Relaxed structures from a DFT study of these cases:
- the reaction [C2H3O2]* + Ru(dmbd)(CO)3 → [C2H3O2]Ru(dmbd)(CO)2* + CO (Ru(dmbd)(CO)3 = tricarbonyl(2,3-dimethylbutadiene)ruthenium) at a full inhibitor layer of acetic acid (bound by AcOH + OH* → C2H3O2* + H2O; 0.7 per nm²) on methylated amorphous SiO2 (a model of SiOCH), with 2.8 Si-CH3 and 1.4 OH per nm²
- the reaction O-H* + Ru(dmbd)(CO)3 → O-Ru(CO)3(dmbd·H)* (Ru(dmbd)(CO)3 = tricarbonyl(2,3-dimethylbutadiene)ruthenium) at a full inhibitor layer of acetic acid (bound by AcOH + OH* → C2H3O2* + H2O; 0.7 per nm²) on methylated amorphous SiO2 (a model of SiOCH), with 2.8 Si-CH3 and 1.4 OH per nm²
- the reaction Ru(dmbd)(CO)3 → Ru(dmbd)(CO)2* + CO (Ru(dmbd)(CO)3 = tricarbonyl(2,3-dimethylbutadiene)ruthenium) at a full inhibitor layer of acetic acid (bound by AcOH + OH* → C2H3O2* + H2O; 0.7 per nm²) on methylated amorphous SiO2 (a model of SiOCH), with 2.8 Si-CH3 and 1.4 OH per nm²
- tricarbonyl(2,3-dimethylbutadiene)ruthenium adsorbed on a full inhibitor layer of acetic acid (bound by AcOH + OH* → C2H3O2* + H2O; 0.7 per nm²) on methylated amorphous SiO2 (a model of SiOCH), with 2.8 Si-CH3 and 1.4 OH per nm²

They can include metastable forms and reference structures, such as a clean host or a free molecule. Learned potentials proposed many of the starting structures, and made any amorphous part.

A slab (C15H32O60RuSi29), relaxed in r2SCAN+rVV10 with the first 34 atoms held:
137
Lattice="12.0481 0 0 -0.1842 12.0409 0 0 0 30" pbc="T T F"
H 6.495 8.504 6
H 1.397 2.37 6.221
H 5.891 4.253 6.189
H 11.44 11.547 6.236
O 0.269 11.591 6.618
O 0.771 2.226 6.933
O 8.161 3.645 7.092
H 10.633 4.226 7.212
Si 6.606 3.958 7.436
Si 6.571 8.685 7.449
Si 0.771 0.764 7.654
O 7.192 10.182 7.744
H 2.94 4.14 7.884
Si 9.444 3.98 8.027
O 5.941 2.668 8.148
O 7.549 7.546 8.092
O 5.076 8.57 8.086
O 2.237 0.405 8.21
O 6.488 5.182 8.481
O 9.145 0.083 8.704
O 11.695 0.874 8.784
O 9.067 5.368 8.81
O 3.884 10.753 8.875
O 9.703 2.679 8.951
Si 7.654 6.183 8.968
Si 7.948 10.878 9.001
Si 3.326 0.06 9.346
Si 10.2 1.178 9.301
Si 4.285 9.267 9.312
O 8.806 9.659 9.647
O 2.968 8.441 9.835
O 6.863 11.426 10.101
O 5.329 9.28 10.562
O 2.308 11.819 10.685
Si 3.014 4.294 9.333
O 3.021 5.889 9.467
O 4.479 1.161 9.662
Si 5.37 2.514 9.67
O 4.381 3.739 9.994
O 1.799 3.596 10.156
O 7.297 6.464 10.514
Si 2.853 7.022 10.576
O 6.548 2.643 10.804
O 10.331 1.085 10.906
Si 9.207 9.471 11.208
O 1.407 6.782 11.276
O 10.702 9.982 11.446
O 11.741 3.244 11.585
O 4.133 7.036 11.586
Si 1.315 3.305 11.678
O 9.01 7.961 11.721
Si 7.098 11.465 11.715
O 9.062 3.141 11.905
Si 4.964 8.408 11.922
O 7.936 0.851 12.041
Si 10.486 2.307 11.956
Si 7.584 2.414 12.034
Si 7.66 7.093 11.951
Si 2.007 0.287 12.137
O 8.195 10.359 12.092
O 1.983 1.922 12.224
O 0.312 11.819 12.28
O 6.406 7.977 12.519
O 1.71 4.572 12.644
Si 1.169 6.116 12.741
Si 11.465 10.575 12.738
O 5.88 11.275 12.759
O 3.988 9.249 12.886
O 7.96 5.96 13.036
O 2.755 11.6 13.235
O 0.319 9.343 13.253
O 10.784 1.763 13.446
O 11.715 6.113 13.352
O 7.064 2.757 13.534
H 9.23 3.926 13.666
O 1.946 7.165 13.723
O 10.397 11.171 13.825
Si 3.352 10.284 13.969
Si 1.157 8.472 14.334
Si 10.268 0.604 14.445
Si 5.953 11.264 14.427
O 9.22 4.299 14.559
Si 8.524 5.778 14.555
O 8.731 0.935 14.742
H 3.865 2.738 14.681
H 8.247 10.316 14.687
H 6.97 9.116 14.814
O 6.192 0.752 14.947
Si 7.379 1.852 14.892
Si 11.294 6.495 14.917
O 9.712 6.853 14.889
O 2.282 9.477 14.893
H 2.379 3.605 15.044
O 4.522 10.73 14.964
H 4.325 5.746 15.093
C 7.25 10.137 15.079
O 1.008 0.196 15.282
C 3.09 2.883 15.444
O 0.072 7.856 15.364
H 2.589 1.925 15.572
H 6.366 5.323 15.596
H 2.669 5.683 15.634
H 11.402 4.176 15.727
H 6.808 7.025 15.745
C 7.192 6.004 15.79
O 10.961 0.606 15.947
C 3.693 5.78 15.985
C 0.167 0.135 16.147
C 11.738 5.148 16.086
H 0.769 5.109 16.248
H 7.277 10.211 16.17
H 3.808 6.767 16.434
C 7.414 2.74 16.492
H 8.329 3.311 16.623
H 6.555 3.394 16.626
C 3.741 3.332 16.715
H 7.549 5.826 16.806
C 4.066 4.7 16.959
H 11.281 5.328 17.062
H 7.366 1.97 17.266
H -0.142 10.493 17.385
C 0.172 11.537 17.481
H 3.657 1.397 17.637
C 4.042 2.403 17.769
H 1.224 11.55 17.752
O 0.129 2.531 18.218
C 4.702 4.99 18.217
H 11.605 12.009 18.241
H 4.996 2.443 18.28
C 1.13 3.073 18.37
H 4.826 6.038 18.466
Ru 2.776 3.999 18.613
H 5.499 4.353 18.581
C 1.886 5.671 18.867
O 1.384 6.693 18.998
C 3.115 3.55 20.442
O 3.363 3.268 21.524

A slab (C15H32O60RuSi29), relaxed in r2SCAN+rVV10 with the first 34 atoms held:
137
Lattice="12.0481 0 0 -0.1842 12.0409 0 0 0 30" pbc="T T F"
H 6.495 8.504 6
H 1.397 2.37 6.221
H 5.891 4.253 6.189
H 11.44 11.547 6.236
O 0.269 11.591 6.618
O 0.771 2.226 6.933
O 8.161 3.645 7.092
H 10.633 4.226 7.212
Si 6.606 3.958 7.436
Si 6.571 8.685 7.449
Si 0.771 0.764 7.654
O 7.192 10.182 7.744
H 2.94 4.14 7.884
Si 9.444 3.98 8.027
O 5.941 2.668 8.148
O 7.549 7.546 8.092
O 5.076 8.57 8.086
O 2.237 0.405 8.21
O 6.488 5.182 8.481
O 9.145 0.083 8.704
O 11.695 0.874 8.784
O 9.067 5.368 8.81
O 3.884 10.753 8.875
O 9.703 2.679 8.951
Si 7.654 6.183 8.968
Si 7.948 10.878 9.001
Si 3.326 0.06 9.346
Si 10.2 1.178 9.301
Si 4.285 9.267 9.312
O 8.806 9.659 9.647
O 2.968 8.441 9.835
O 6.863 11.426 10.101
O 5.329 9.28 10.562
O 2.308 11.819 10.685
Si 3.019 4.294 9.329
O 3.023 5.89 9.457
O 4.474 1.162 9.659
Si 5.366 2.512 9.667
O 4.386 3.743 9.992
O 1.807 3.59 10.147
O 7.313 6.452 10.522
Si 2.854 7.019 10.569
O 6.539 2.621 10.802
O 10.322 1.091 10.904
Si 9.196 9.482 11.218
O 1.405 6.779 11.261
O 11.729 3.263 11.537
O 10.667 10.028 11.514
O 4.135 7.029 11.577
Si 1.304 3.304 11.662
O 9.016 7.966 11.719
Si 7.083 11.47 11.714
Si 10.465 2.344 11.916
O 9.036 3.16 11.869
Si 4.968 8.398 11.919
Si 7.575 2.411 12.031
Si 7.675 7.087 11.957
Si 1.999 0.279 12.138
O 7.937 0.846 12.066
O 8.159 10.347 12.097
O 1.957 1.917 12.218
O 0.305 11.819 12.318
O 6.408 7.959 12.515
O 1.691 4.567 12.634
Si 1.156 6.113 12.723
O 5.845 11.289 12.734
Si 11.431 10.609 12.816
O 3.988 9.237 12.883
O 8.005 5.975 13.058
O 2.743 11.585 13.235
O 11.691 6.119 13.316
O 0.242 9.349 13.341
O 10.754 1.83 13.413
O 7.058 2.766 13.527
H 9.176 3.893 13.74
O 1.927 7.161 13.71
O 10.38 11.257 13.901
Si 3.346 10.267 13.967
Si 1.139 8.455 14.353
Si 5.939 11.263 14.401
Si 10.27 0.713 14.468
O 9.141 4.265 14.632
Si 8.504 5.774 14.597
H 7.016 9.131 14.713
H 8.254 10.379 14.663
O 8.741 1.019 14.834
O 6.193 0.745 14.924
Si 7.342 1.882 14.904
Si 11.325 6.421 14.911
O 2.28 9.454 14.889
O 9.743 6.775 14.977
C 7.256 10.149 15.024
O 4.517 10.723 14.955
O 0.981 0.033 15.381
O 0.092 7.78 15.393
H 6.229 5.554 15.493
H 11.466 4.074 15.603
C 7.134 6.091 15.777
H 6.903 7.159 15.781
O 11.069 1.005 15.889
H 0.936 4.951 15.9
C 11.894 5.014 15.953
C 0.316 0.703 16.131
H 7.253 10.179 16.115
H 10.393 9.306 16.435
C 7.209 2.786 16.493
H 6.32 3.416 16.524
H 8.084 3.391 16.714
H 7.405 5.811 16.796
H 9.518 10.844 16.861
H 11.613 5.157 16.997
H 0.907 2.396 17.239
C 10.13 10.021 17.207
H 7.099 2.029 17.274
C 0.799 1.321 17.403
H 0.377 8.678 17.632
H 1.081 10.278 17.592
H 1.76 0.9 17.685
H 0.058 1.189 18.19
C 0.417 9.624 18.168
C 11.102 10.241 18.244
O 6.329 9.096 18.318
H 8.935 11.947 18.366
O 10.028 6.423 18.536
C 7.434 9.171 18.612
C 9.751 7.511 18.775
Ru 9.271 9.322 19.115
H 0.868 9.46 19.145
C 9.317 11.526 19.289
C 10.665 11.031 19.35
H 8.936 12.001 20.186
H 0.308 0.115 20.366
C 11.524 11.293 20.553
H 0.114 10.451 20.812
C 9.048 9.036 20.99
H 10.904 11.535 21.416
O 8.927 8.895 22.122

A slab (C15H32O60RuSi29), relaxed in r2SCAN+rVV10 with the first 34 atoms held:
137
Lattice="12.0481 0 0 -0.1842 12.0409 0 0 0 30" pbc="T T F"
H 6.495 8.504 6
H 1.397 2.37 6.221
H 5.891 4.253 6.189
H 11.44 11.547 6.236
O 0.269 11.591 6.618
O 0.771 2.226 6.933
O 8.161 3.645 7.092
H 10.633 4.226 7.212
Si 6.606 3.958 7.436
Si 6.571 8.685 7.449
Si 0.771 0.764 7.654
O 7.192 10.182 7.744
H 2.94 4.14 7.884
Si 9.444 3.98 8.027
O 5.941 2.668 8.148
O 7.549 7.546 8.092
O 5.076 8.57 8.086
O 2.237 0.405 8.21
O 6.488 5.182 8.481
O 9.145 0.083 8.704
O 11.695 0.874 8.784
O 9.067 5.368 8.81
O 3.884 10.753 8.875
O 9.703 2.679 8.951
Si 7.654 6.183 8.968
Si 7.948 10.878 9.001
Si 3.326 0.06 9.346
Si 10.2 1.178 9.301
Si 4.285 9.267 9.312
O 8.806 9.659 9.647
O 2.968 8.441 9.835
O 6.863 11.426 10.101
O 5.329 9.28 10.562
O 2.308 11.819 10.685
Si 3.016 4.295 9.332
O 3.021 5.89 9.466
O 4.477 1.162 9.661
Si 5.368 2.513 9.668
O 4.383 3.741 9.993
O 1.803 3.594 10.156
O 7.297 6.463 10.514
Si 2.854 7.021 10.576
O 6.549 2.637 10.797
O 10.327 1.089 10.907
Si 9.203 9.473 11.211
O 1.41 6.779 11.279
O 10.692 9.991 11.471
O 11.739 3.25 11.573
O 4.135 7.034 11.584
Si 1.313 3.304 11.675
O 9.01 7.961 11.719
Si 7.094 11.467 11.714
Si 10.481 2.319 11.947
O 9.055 3.148 11.898
Si 7.662 7.091 11.949
Si 4.967 8.405 11.922
Si 7.581 2.416 12.03
Si 2 0.282 12.136
O 7.934 0.851 12.051
O 8.183 10.355 12.093
O 1.976 1.919 12.224
O 0.302 11.823 12.283
O 6.407 7.971 12.519
O 1.708 4.567 12.647
Si 1.168 6.113 12.744
O 5.868 11.278 12.75
Si 11.451 10.59 12.764
O 3.99 9.246 12.886
O 7.971 5.956 13.031
O 2.744 11.592 13.237
O 11.709 6.107 13.344
O 0.301 9.358 13.286
O 10.777 1.79 13.442
O 7.048 2.771 13.521
H 9.211 3.914 13.71
O 1.938 7.162 13.73
O 10.372 11.204 13.836
Si 3.347 10.277 13.97
Si 1.148 8.47 14.348
Si 5.946 11.271 14.416
Si 10.256 0.642 14.45
O 9.169 4.289 14.601
Si 8.51 5.786 14.561
H 8.252 10.365 14.708
O 8.725 0.988 14.769
H 4.403 4.71 14.829
H 6.999 9.136 14.764
O 6.181 0.761 14.929
Si 7.353 1.879 14.89
Si 11.298 6.479 14.915
O 9.716 6.836 14.896
O 2.291 9.46 14.897
O 4.518 10.735 14.96
C 7.25 10.154 15.068
H 2.703 4.654 15.222
O 0.947 0.012 15.276
O 0.066 7.84 15.37
H 6.285 5.502 15.547
C 3.664 5.026 15.575
H 3.639 6.115 15.572
H 3.748 1.741 15.717
H 11.431 4.147 15.678
H 2.248 2.664 15.803
C 7.173 6.086 15.774
H 6.896 7.142 15.753
O 10.972 0.698 15.943
C 11.76 5.114 16.057
C 0.15 0.167 16.168
H 0.793 5.092 16.206
H 7.245 10.196 16.16
C 3.028 2.197 16.406
C 7.298 2.779 16.483
H 6.45 3.46 16.542
H 8.214 3.331 16.678
H 7.491 5.849 16.79
C 4.034 4.494 16.926
H 2.587 1.384 16.979
H 11.306 5.265 17.04
H 7.165 2.026 17.264
C 3.738 3.154 17.312
C 0.174 11.837 17.597
H 4.792 6.361 17.684
H 1.176 11.443 17.738
C 4.691 5.308 17.92
H 11.486 11.079 17.873
H 0.181 0.661 18.237
O 1.466 7.245 18.224
C 1.942 6.223 18.434
H 5.529 4.904 18.478
C 4.111 2.774 18.644
Ru 2.821 4.564 18.782
H 3.749 1.813 18.991
H 5.082 3.048 19.037
C 1.18 3.605 18.969
O 0.194 3.023 19.051
C 3.232 4.877 20.623
O 3.533 5.035 21.715

A slab (C6H22O57Si29), relaxed in r2SCAN+rVV10 with the first 34 atoms held:
114
Lattice="12.0481 0 0 -0.1842 12.0409 0 0 0 25" pbc="T T F"
H 6.495 8.504 6
H 1.397 2.37 6.221
H 5.891 4.253 6.189
H 11.44 11.547 6.235
O 0.269 11.591 6.618
O 0.771 2.226 6.933
O 8.161 3.645 7.092
H 10.633 4.226 7.212
Si 6.606 3.958 7.436
Si 6.571 8.685 7.449
Si 0.771 0.764 7.654
O 7.192 10.182 7.744
H 2.94 4.14 7.884
Si 9.444 3.98 8.027
O 5.941 2.668 8.148
O 7.549 7.546 8.092
O 5.076 8.57 8.086
O 2.237 0.405 8.21
O 6.488 5.182 8.481
O 9.145 0.083 8.704
O 11.695 0.874 8.784
O 9.067 5.368 8.81
O 3.884 10.753 8.875
O 9.703 2.679 8.951
Si 7.654 6.183 8.968
Si 7.948 10.878 9.001
Si 3.326 0.06 9.347
Si 10.2 1.178 9.301
Si 4.285 9.267 9.312
O 8.806 9.659 9.647
O 2.968 8.441 9.835
O 6.863 11.426 10.101
O 5.329 9.28 10.562
O 2.308 11.819 10.685
Si 3.014 4.297 9.331
O 3.006 5.891 9.467
O 4.475 1.164 9.659
Si 5.365 2.515 9.667
O 4.384 3.747 9.99
O 1.804 3.594 10.153
O 7.305 6.457 10.517
Si 2.849 7.023 10.578
O 6.54 2.629 10.802
O 10.323 1.091 10.906
Si 9.199 9.48 11.215
O 1.407 6.791 11.29
O 11.731 3.262 11.549
O 10.674 10.021 11.498
O 4.138 7.028 11.576
Si 1.306 3.308 11.671
O 9.017 7.965 11.716
Si 7.087 11.466 11.714
Si 10.471 2.337 11.926
O 9.041 3.155 11.88
Si 7.674 7.087 11.95
Si 4.969 8.397 11.918
Si 7.576 2.412 12.03
Si 2.003 0.285 12.137
O 7.933 0.847 12.061
O 8.17 10.35 12.098
O 1.965 1.921 12.218
O 0.307 11.82 12.293
O 6.41 7.959 12.515
O 1.69 4.571 12.645
O 5.858 11.273 12.743
Si 1.159 6.117 12.751
Si 11.444 10.605 12.791
O 3.988 9.23 12.887
O 8.007 5.96 13.033
O 2.756 11.585 13.223
O 0.27 9.352 13.307
O 10.765 1.82 13.423
O 11.696 6.119 13.354
O 7.056 2.762 13.528
H 9.2 3.886 13.733
O 1.927 7.163 13.744
O 10.405 11.241 13.895
Si 3.349 10.271 13.962
Si 1.137 8.471 14.357
Si 5.948 11.251 14.408
Si 10.279 0.694 14.466
O 9.159 4.267 14.621
Si 8.5 5.765 14.574
H 7.056 9.126 14.681
H 8.267 10.395 14.74
O 8.745 1.006 14.811
O 6.201 0.734 14.929
Si 7.351 1.87 14.897
Si 11.305 6.468 14.934
O 2.271 9.481 14.891
O 9.714 6.792 14.966
C 7.259 10.133 15.047
O 4.523 10.713 14.956
O 1.043 0.385 15.191
H 6.226 5.465 15.428
O 0.064 7.836 15.392
H 11.403 4.152 15.745
C 7.096 6.054 15.722
H 6.815 7.108 15.681
O 11.039 0.91 15.926
H 0.88 5.018 16.03
C 11.839 5.103 16.049
C 0.321 0.729 16.093
H 7.21 10.117 16.138
C 7.229 2.773 16.488
H 6.322 3.377 16.535
H 8.09 3.403 16.688
H 7.347 5.818 16.756
H 11.542 5.311 17.08
H 7.157 2.014 17.271
C 0.758 1.01 17.493
H 1.822 0.821 17.592
H 0.531 2.049 17.739
H 0.192 0.386 18.186

A slab (C6H22O57Si29), relaxed in r2SCAN+rVV10 with the first 34 atoms held:
114
Lattice="12.0481 0 0 -0.1842 12.0409 0 0 0 25" pbc="T T F"
H 6.495 8.504 6
H 1.397 2.37 6.221
H 5.891 4.253 6.189
H 11.44 11.547 6.235
O 0.269 11.591 6.618
O 0.771 2.226 6.933
O 8.161 3.645 7.092
H 10.633 4.226 7.212
Si 6.606 3.958 7.436
Si 6.571 8.685 7.449
Si 0.771 0.764 7.654
O 7.192 10.182 7.744
H 2.94 4.14 7.884
Si 9.444 3.98 8.027
O 5.941 2.668 8.148
O 7.549 7.546 8.092
O 5.076 8.57 8.086
O 2.237 0.405 8.21
O 6.488 5.182 8.481
O 9.145 0.083 8.704
O 11.695 0.874 8.784
O 9.067 5.368 8.81
O 3.884 10.753 8.875
O 9.703 2.679 8.951
Si 7.654 6.183 8.968
Si 7.948 10.878 9.001
Si 3.326 0.06 9.347
Si 10.2 1.178 9.301
Si 4.285 9.267 9.312
O 8.806 9.659 9.647
O 2.968 8.441 9.835
O 6.863 11.426 10.101
O 5.329 9.28 10.562
O 2.308 11.819 10.685
Si 3.012 4.295 9.329
O 3.012 5.891 9.457
O 4.469 1.164 9.654
Si 5.36 2.513 9.664
O 4.38 3.746 9.988
O 1.799 3.598 10.151
O 7.307 6.453 10.517
Si 2.856 7.021 10.569
O 6.524 2.616 10.797
O 10.328 1.103 10.906
Si 9.186 9.479 11.22
O 1.407 6.795 11.268
O 11.716 3.285 11.537
O 10.658 10.024 11.516
O 4.138 7.026 11.574
Si 1.287 3.311 11.663
O 9.01 7.963 11.729
Si 7.083 11.48 11.714
O 9.013 3.169 11.787
Si 10.436 2.378 11.909
Si 4.976 8.391 11.919
Si 7.575 2.433 12.018
Si 7.681 7.062 11.956
Si 1.991 0.285 12.132
O 7.923 0.858 12.083
O 8.154 10.35 12.099
O 1.946 1.924 12.217
O 0.295 11.826 12.295
O 6.411 7.93 12.521
O 1.673 4.577 12.641
Si 1.149 6.126 12.723
O 5.842 11.275 12.729
Si 11.418 10.628 12.806
O 3.997 9.225 12.892
O 8.031 5.914 13.021
O 2.739 11.578 13.22
O 11.676 6.148 13.303
O 0.236 9.375 13.342
O 10.741 1.857 13.407
O 7.03 2.796 13.504
O 1.906 7.168 13.73
O 10.366 11.28 13.892
Si 3.346 10.269 13.958
Si 1.123 8.477 14.355
Si 5.937 11.271 14.392
Si 10.252 0.74 14.451
Si 8.473 5.728 14.57
O 9.074 4.201 14.684
H 7.053 9.153 14.679
H 8.259 10.428 14.734
O 8.734 1.072 14.846
O 6.191 0.759 14.892
Si 7.322 1.917 14.872
Si 11.304 6.463 14.886
O 2.275 9.465 14.888
O 4.515 10.73 14.95
O 9.708 6.729 14.971
C 7.251 10.164 15.04
O 0.995 0.187 15.241
H 6.172 5.48 15.347
H 9.738 4.051 15.36
H 11.751 4.08 15.419
O 0.053 7.814 15.387
H 6.749 7.134 15.554
C 7.031 6.083 15.651
O 11.05 0.99 15.891
C 11.876 5.04 15.931
C 0.31 0.701 16.087
H 0.897 5.152 16.13
H 7.199 10.154 16.133
C 7.087 2.789 16.476
H 6.146 3.341 16.477
H 7.238 5.888 16.705
H 7.885 3.466 16.764
H 11.369 5.005 16.899
H 7.002 2.007 17.235
C 0.78 1.111 17.446
H 0.777 2.202 17.504
H 1.787 0.738 17.615
H 0.094 0.745 18.21

A slab (C6H22O57Si29), relaxed in r2SCAN+rVV10 with the first 34 atoms held:
114
Lattice="12.0481 0 0 -0.1842 12.0409 0 0 0 25" pbc="T T F"
H 6.495 8.504 6
H 1.397 2.37 6.221
H 5.891 4.253 6.189
H 11.44 11.547 6.235
O 0.269 11.591 6.618
O 0.771 2.226 6.933
O 8.161 3.645 7.092
H 10.633 4.226 7.212
Si 6.606 3.958 7.436
Si 6.571 8.685 7.449
Si 0.771 0.764 7.654
O 7.192 10.182 7.744
H 2.94 4.14 7.884
Si 9.444 3.98 8.027
O 5.941 2.668 8.148
O 7.549 7.546 8.092
O 5.076 8.57 8.086
O 2.237 0.405 8.21
O 6.488 5.182 8.481
O 9.145 0.083 8.704
O 11.695 0.874 8.784
O 9.067 5.368 8.81
O 3.884 10.753 8.875
O 9.703 2.679 8.951
Si 7.654 6.183 8.968
Si 7.948 10.878 9.001
Si 3.326 0.06 9.347
Si 10.2 1.178 9.301
Si 4.285 9.267 9.312
O 8.806 9.659 9.647
O 2.968 8.441 9.835
O 6.863 11.426 10.101
O 5.329 9.28 10.562
O 2.308 11.819 10.685
Si 3.012 4.298 9.328
O 3.02 5.894 9.458
O 4.469 1.163 9.657
Si 5.361 2.513 9.666
O 4.376 3.742 9.988
O 1.794 3.608 10.149
O 7.308 6.459 10.517
Si 2.858 7.021 10.571
O 6.52 2.615 10.804
O 10.33 1.102 10.905
Si 9.193 9.479 11.214
O 1.41 6.794 11.271
O 11.713 3.289 11.538
O 10.674 10.023 11.481
O 4.137 7.029 11.58
Si 1.283 3.322 11.661
O 9.013 7.967 11.731
Si 7.09 11.477 11.716
O 9.01 3.168 11.783
Si 10.432 2.379 11.909
Si 4.976 8.396 11.919
Si 7.573 2.434 12.027
Si 7.681 7.069 11.958
Si 1.999 0.297 12.129
O 7.919 0.857 12.089
O 8.175 10.359 12.096
O 1.947 1.932 12.208
O 0.311 11.829 12.338
O 6.41 7.94 12.523
O 1.679 4.58 12.643
Si 1.159 6.13 12.731
O 5.855 11.252 12.732
Si 11.415 10.615 12.784
O 3.979 9.24 12.871
O 8.029 5.923 13.023
O 11.692 6.15 13.319
O 0.235 9.365 13.324
O 2.732 11.616 13.257
O 10.738 1.849 13.399
O 7.04 2.794 13.516
O 1.922 7.181 13.727
O 10.371 11.268 13.866
Si 3.356 10.281 13.951
Si 1.127 8.482 14.348
Si 10.269 0.725 14.448
Si 5.963 11.254 14.4
Si 8.482 5.733 14.572
O 9.084 4.208 14.683
H 7.096 9.141 14.676
H 8.285 10.433 14.776
O 6.218 0.744 14.887
O 8.765 1.089 14.869
Si 7.341 1.911 14.884
Si 11.31 6.473 14.899
O 2.259 9.502 14.877
O 4.529 10.72 14.946
O 9.715 6.74 14.965
C 7.273 10.15 15.052
H 9.804 4.071 15.302
H 6.193 5.455 15.373
O 0.065 7.825 15.388
H 11.751 4.088 15.494
H 6.736 7.123 15.538
O 11.292 0.973 15.739
C 7.04 6.082 15.656
C 11.876 5.066 15.968
H 7.213 10.131 16.143
H 0.898 5.178 16.158
C 7.094 2.782 16.485
H 6.137 3.305 16.492
H 7.259 5.916 16.712
C 11.175 0.191 16.843
H 7.874 3.487 16.755
H 11.377 5.063 16.94
O 10.102 11.427 16.961
H 7.045 2.006 17.252
H 1.163 0.105 17.406
C 0.217 0.447 17.832
H 0.319 1.516 18.017
H -0.167 11.951 18.754

A slab (C15H32O60RuSi29), relaxed in r2SCAN+rVV10 with the first 34 atoms held:
137
Lattice="12.0481 0 0 -0.1842 12.0409 0 0 0 30" pbc="T T F"
H 6.495 8.504 6
H 1.397 2.37 6.221
H 5.891 4.253 6.189
H 11.44 11.547 6.236
O 0.269 11.591 6.618
O 0.771 2.226 6.933
O 8.161 3.645 7.092
H 10.633 4.226 7.212
Si 6.606 3.958 7.436
Si 6.571 8.685 7.449
Si 0.771 0.764 7.654
O 7.192 10.182 7.744
H 2.94 4.14 7.884
Si 9.444 3.98 8.027
O 5.941 2.668 8.148
O 7.549 7.546 8.092
O 5.076 8.57 8.086
O 2.237 0.405 8.21
O 6.488 5.182 8.481
O 9.145 0.083 8.704
O 11.695 0.874 8.784
O 9.067 5.368 8.81
O 3.884 10.753 8.875
O 9.703 2.679 8.951
Si 7.654 6.183 8.968
Si 7.948 10.878 9.001
Si 3.326 0.06 9.346
Si 10.2 1.178 9.301
Si 4.285 9.267 9.312
O 8.806 9.659 9.647
O 2.968 8.441 9.835
O 6.863 11.426 10.101
O 5.329 9.28 10.562
O 2.308 11.819 10.685
Si 3.026 4.309 9.32
O 3.091 5.906 9.402
Si 5.35 2.509 9.649
O 4.47 1.158 9.652
O 4.373 3.734 9.995
O 1.8 3.664 10.159
Si 2.869 7.008 10.528
O 7.384 6.359 10.566
O 6.535 2.61 10.745
O 10.303 1.091 10.911
O 1.387 6.765 11.133
Si 9.187 9.46 11.224
O 11.702 3.273 11.481
O 10.652 10.029 11.539
O 4.122 7.014 11.568
O 9.009 3.196 11.712
Si 1.265 3.346 11.654
O 9.008 7.948 11.742
Si 7.093 11.477 11.711
Si 10.418 2.395 11.875
Si 4.969 8.379 11.9
Si 7.576 2.466 11.962
Si 7.704 7.01 12.018
Si 1.973 0.304 12.126
O 7.876 0.88 12.115
O 8.173 10.361 12.095
O 1.936 1.953 12.199
O 0.268 11.866 12.3
O 6.415 7.926 12.446
O 1.547 4.637 12.639
Si 1.055 6.21 12.614
O 5.858 11.2 12.715
Si 11.347 10.706 12.833
O 3.993 9.218 12.874
O 11.561 6.387 13.1
O 2.721 11.583 13.216
O 7.99 6.015 13.278
O 10.656 1.959 13.412
O 7.046 2.945 13.413
O 0.135 9.489 13.483
O 1.85 7.259 13.58
O 10.244 11.406 13.846
Si 3.345 10.265 13.935
Si 1.096 8.507 14.341
Si 10.123 0.85 14.445
Si 5.917 11.328 14.366
H 6.459 8.2 14.595
H 7.987 9.934 14.613
O 6.048 0.861 14.68
Si 11.163 6.593 14.703
Si 7.149 2.036 14.772
H 0.287 4.476 14.784
O 9.668 7.199 14.835
O 8.624 1.289 14.88
Si 8.203 6.422 14.9
O 2.279 9.464 14.873
O 4.526 10.716 14.927
H 5.851 6.638 15.068
O 0.89 0.31 15.175
C 7.318 10.511 15.249
C 6.643 7.372 15.263
H 10.704 4.257 15.392
C 11.566 4.925 15.416
O 0.109 7.737 15.377
H 7.913 11.251 15.778
O 10.927 1.006 15.898
H 5.582 3.382 15.888
H 6.887 9.847 15.994
C 0.19 0.726 16.062
O 8.411 5.354 16.098
C 6.562 3.008 16.201
H 6.514 7.715 16.285
H 7.2 3.852 16.439
H -0.076 4.958 16.425
H 9.573 3.509 16.902
H 6.401 2.363 17.066
H 10.502 5.355 17.445
C 0.657 1.009 17.456
H 8.558 2.231 17.539
H 1.686 0.683 17.571
H 0.583 2.082 17.644
O 8.762 8.905 17.637
C 8.47 7.808 17.73
C 9.314 2.963 17.804
O 5.144 5.53 17.777
C 6.269 5.663 17.888
H 10.196 2.407 18.136
H 0.009 0.505 18.175
Ru 8.156 5.956 18.195
C 10.344 5.705 18.451
H 10.976 6.519 18.786
C 8.851 3.841 18.94
H 7.165 2.619 19.419
C 9.738 4.864 19.402
C 7.991 3.107 19.937
C 7.689 6.525 19.888
H 8.567 2.316 20.435
H 7.568 3.752 20.707
C 9.979 5.124 20.863
O 7.333 6.919 20.907
H 10.297 6.151 21.045
H 10.797 4.464 21.17
H 9.13 4.897 21.501
